Relaxed structures: P42/mnm MnO2(101) on I41/a SrAu2O4(110)

2 cells of MnO2(101) on 1 of SrAu2O4(110), with [1-1-1] along [1-11]; the film is strained by −0.3% and −2.5% in the plane and +1.0% along its normal. The learned potential PET-MAD placed the film on the substrate, for up to three pairs of terminations. DFT then relaxed up to 6 Å on each side of the interface, with the rest of the substrate held and the rest of the film rigid, and the same atoms of each slab alone.

The strained slab of P42/mnm MnO2(101) alone (36 Mn and 72 O atoms), relaxed in r2SCAN+rVV10:
108
Lattice="6.7145 0 0 -1.0345 6.6343 0 0 0 34.56" pbc="T T F"
O 6.398 0.178 6.929
O 4.778 2.209 6.929
O 2.523 3.495 6.929
O 0.904 5.527 6.929
Mn 1.309 0.347 7.691
Mn 4.863 0.577 7.691
Mn 4.148 3.665 7.691
Mn 0.988 3.894 7.691
O 3.05 0.848 8.335
O 0.762 2.097 8.336
O 5.89 4.164 8.336
O 3.602 5.415 8.336
O 5.231 1.149 9.341
O 3.64 3.212 9.34
O 1.357 4.466 9.341
O -0.234 6.529 9.34
Mn 0.216 1.54 10.017
Mn 3.516 1.473 10.017
Mn -0.359 4.79 10.017
Mn 3.056 4.857 10.017
O 1.873 1.861 10.755
O -0.42 3.103 10.755
O 4.713 5.178 10.755
O 2.42 6.42 10.755
O 6.342 0.912 11.711
O 4.045 2.154 11.709
O 2.468 4.229 11.711
O 0.17 5.471 11.709
Mn 2.369 2.512 12.439
Mn 5.727 2.512 12.437
Mn 1.853 5.829 12.437
Mn 5.209 5.829 12.439
O 2.302 0.783 13.162
O 0.707 2.862 13.161
O 5.142 4.101 13.162
O 3.546 6.179 13.161
O 5.152 1.915 14.132
O 2.872 3.154 14.136
O 1.277 5.232 14.132
O -1.003 6.471 14.136
Mn 1.728 0.187 14.858
Mn 5.084 0.187 14.86
Mn 1.21 3.504 14.86
Mn 4.568 3.504 14.858
O 3.422 0.538 15.583
O 1.143 1.776 15.584
O -0.453 3.855 15.583
O 3.983 5.093 15.584
O 5.587 0.83 16.557
O 3.992 2.907 16.554
O 1.712 4.147 16.557
O 0.118 6.224 16.554
Mn 0.569 1.179 17.28
Mn 3.925 1.18 17.281
Mn 0.051 4.497 17.281
Mn 3.409 4.497 17.28
O 2.262 1.53 18.004
O -0.016 2.768 18.005
O 5.102 4.847 18.004
O 2.824 6.086 18.005
O -0.007 0.583 18.975
O 4.428 1.822 18.978
O 2.833 3.9 18.975
O 0.553 5.139 18.978
Mn 2.766 2.172 19.703
Mn 6.124 2.172 19.701
Mn 2.25 5.489 19.701
Mn 5.606 5.489 19.703
O 2.699 0.444 20.426
O 1.103 2.523 20.425
O 5.539 3.761 20.426
O 3.943 5.84 20.425
O 5.548 1.575 21.396
O 3.268 2.815 21.399
O 1.674 4.892 21.396
O -0.606 6.132 21.399
Mn 1.607 3.165 22.124
Mn 4.965 3.164 22.122
Mn 1.09 6.481 22.122
Mn 4.447 6.482 22.124
O 3.817 0.201 22.856
O 1.514 1.435 22.853
O -0.058 3.518 22.856
O 4.354 4.752 22.853
O 5.983 0.507 23.821
O 4.389 2.565 23.821
O 2.108 3.825 23.821
O 0.514 5.882 23.821
Mn 0.93 0.817 24.563
Mn 4.336 0.876 24.564
Mn 3.77 4.134 24.563
Mn 0.462 4.193 24.564
O 2.628 1.188 25.227
O 0.358 2.458 25.227
O 5.468 4.505 25.227
O 3.198 5.775 25.227
O 0.36 0.281 26.312
O 4.779 1.522 26.313
O 3.2 3.598 26.312
O 0.905 4.84 26.313
Mn 2.982 1.701 26.946
Mn -0.096 2.026 26.945
Mn 5.822 5.019 26.946
Mn 2.744 5.343 26.945
O 3.041 0.082 27.779
O 1.513 2.222 27.782
O 5.881 3.399 27.779
O 4.353 5.539 27.782
